Relaxed structures from a DFT study of these cases:
- tricarbonyl(trimethylenemethane)ruthenium adsorbed on a full inhibitor layer of dichlorodimethylsilane (bound by SiMe2Cl2 + H* → SiC2H6Cl* + HCl; 2.6 per nm²) on amorphous Si3N4 with 4.3 NH2 and 4.3 NH per nm²
- the reaction N-H* + Ru(tmm)(CO)3 → N-Ru(CO)3(tmm·H)* (Ru(tmm)(CO)3 = tricarbonyl(trimethylenemethane)ruthenium) at a full inhibitor layer of dichlorodimethylsilane (bound by SiMe2Cl2 + H* → SiC2H6Cl* + HCl; 2.6 per nm²) on amorphous Si3N4 with 4.3 NH2 and 4.3 NH per nm²
- tricarbonyl(trimethylenemethane)ruthenium adsorbed on a full inhibitor layer of dichlorodimethylsilane (bound by SiMe2Cl2 + H* → SiC2H6Cl* + HCl; 2.6 per nm²), less one molecule per cell, on amorphous Si3N4 with 4.3 NH2 and 4.3 NH per nm²
- the reaction N-H* + Ru(tmm)(CO)3 → N-Ru(CO)3(tmm·H)* (Ru(tmm)(CO)3 = tricarbonyl(trimethylenemethane)ruthenium) at a full inhibitor layer of dichlorodimethylsilane (bound by SiMe2Cl2 + H* → SiC2H6Cl* + HCl; 2.6 per nm²), less one molecule per cell, on amorphous Si3N4 with 4.3 NH2 and 4.3 NH per nm²
- the reaction Ru(tmm)(CO)3 → Ru(tmm)(CO)2* + CO (Ru(tmm)(CO)3 = tricarbonyl(trimethylenemethane)ruthenium) at a full inhibitor layer of dichlorodimethylsilane (bound by SiMe2Cl2 + H* → SiC2H6Cl* + HCl; 2.6 per nm²), less one molecule per cell, on amorphous Si3N4 with 4.3 NH2 and 4.3 NH per nm²

They can include metastable forms and reference structures, such as a clean host or a free molecule. Learned potentials proposed many of the starting structures, and made any amorphous part.

A slab (C11Cl2H44N46O3RuSi33), relaxed in r2SCAN+rVV10 with the first 39 atoms held:
140
Lattice="10.7284 0 0 0.5929 10.8538 0 0 0 27.5" pbc="T T F"
H 2.188 4.547 6
H 5.754 2.33 6.18
H 10.494 4.261 6.169
H 3.997 7.335 6.398
H 6.981 8.052 6.417
H 3.483 2.948 6.589
H 6.258 10.457 6.727
H 5.228 4.859 6.786
Si 1.007 4.577 6.898
H 1.956 8.568 7.009
H 10.335 1.802 7.178
N 3.734 6.919 7.282
Si 5.192 1.868 7.478
N 3.711 2.662 7.536
N 8.811 6.255 7.483
H 2.967 10.382 7.474
N 5.474 0.144 7.553
H 8.732 0.884 7.605
H 11.187 8.916 7.608
N 0.959 6.191 7.706
Si 7.428 7.49 7.714
N 8.138 0.096 7.828
Si 4.791 5.75 7.882
Si 2.231 7.385 7.867
N 10.335 8.554 8.019
N 1.193 3.546 8.275
Si 10.277 6.88 8.401
N 3.258 10.443 8.433
Si 10.619 2.415 8.501
N 6.178 6.616 8.522
Si 6.697 0.455 8.707
N 6.376 2.136 8.839
Si 2.889 3.427 8.774
Si 9.291 9.658 8.783
Si 8.696 4.95 8.914
N 7.897 8.588 8.904
N 9.094 3.269 8.985
N 3.942 4.813 9.137
N 2.371 7.853 9.543
Si 2.261 0.797 9.616
N 0.543 1.148 9.565
Si 3.48 9.26 9.636
Si 7.495 3.031 9.839
N 9.784 5.974 9.786
N 7.274 4.746 9.894
N 3.08 2.264 10
N 4.978 8.625 9.996
Si 6.629 8.923 10.028
Si 6.42 6.204 10.226
N 7.1 10.532 10.341
N 9.654 10.534 10.297
Si 3.932 5.079 10.826
N 3.409 10.561 10.812
Si 10.531 0.275 10.898
Si 1.993 7.059 11.092
N 6.98 7.624 11.156
N 2.315 5.338 11.282
N 5.009 6.274 11.25
Si 10.03 5.733 11.441
N 7.777 2.457 11.454
Si 8.436 10.306 11.48
Si 3.642 2.442 11.63
N 4.65 3.775 11.614
Si 4.746 7.948 11.632
N 0.977 9.67 11.572
N 0.403 7.032 11.727
N 10.521 4.093 11.768
N 3.049 8.01 12.124
N 4.718 1.25 12.243
N 10.466 1.343 12.285
Si 9.424 2.772 12.261
Si 10.66 8.551 12.345
N 9.007 8.835 12.288
Si 4.336 10.703 12.28
Si 1.439 4.26 12.372
Si 6.445 1.724 12.512
H 5.037 4.038 12.512
N 8.71 6.011 12.509
N 2.214 2.706 12.586
Si 7.946 7.517 12.57
N 5.189 9.273 12.674
Si 2.139 9.366 12.819
N 7.256 0.253 12.857
H 6.094 9.415 13.097
Si 1.245 1.439 13.296
H 8.635 5.325 13.261
N 2.891 10.835 13.326
H 7.742 0.129 13.735
N 0.868 8.72 13.849
N 6.307 2.701 13.896
N 9.04 3.24 13.876
N 1.45 5.035 13.913
H 1.249 6.027 13.9
H 6.786 3.574 14.047
N 7.295 7.824 14.142
H 4.286 6.542 14.186
H 5.457 2.648 14.425
H 8.385 2.652 14.379
H 9.915 3.213 14.401
H 7.816 8.628 14.493
H 0.896 4.575 14.624
N 0.811 1.933 14.876
O 4.072 4.175 14.993
H 4.173 8.122 14.954
C 4.542 7.102 15.085
H 10.79 1.34 15.227
H 9.578 6.678 15.175
C 3.284 3.456 15.397
Si 6.35 7.208 15.437
Si 11.124 8.624 15.46
Cl 9.615 10.103 15.808
O 4.687 10.752 15.768
C 3.292 0.705 15.895
Cl 7.009 5.275 15.93
H 4.022 6.631 15.922
C 10.308 7.022 15.909
H 0.369 6.27 15.976
Ru 2.252 2.216 16.43
H 9.539 3.583 16.442
H 2.148 9.989 16.53
H 9.35 1.815 16.626
H 2.533 8.265 16.594
C 1.729 8.997 16.684
H 6.443 9.28 16.769
H 9.817 7.081 16.882
C 6.677 8.23 16.95
C 9.671 2.735 17.111
H 0.695 4.705 17.225
H 7.72 8.165 17.262
C 0.327 2.655 17.672
C 1.112 3.816 17.681
H 1.331 8.946 17.7
C 3.525 2.396 17.814
H 6.052 7.879 17.774
H 0.257 0.53 17.876
H 9.005 2.893 17.966
C 0.871 1.404 18.056
H 1.84 4 18.46
O 4.322 2.452 18.634
H 1.522 1.331 18.919
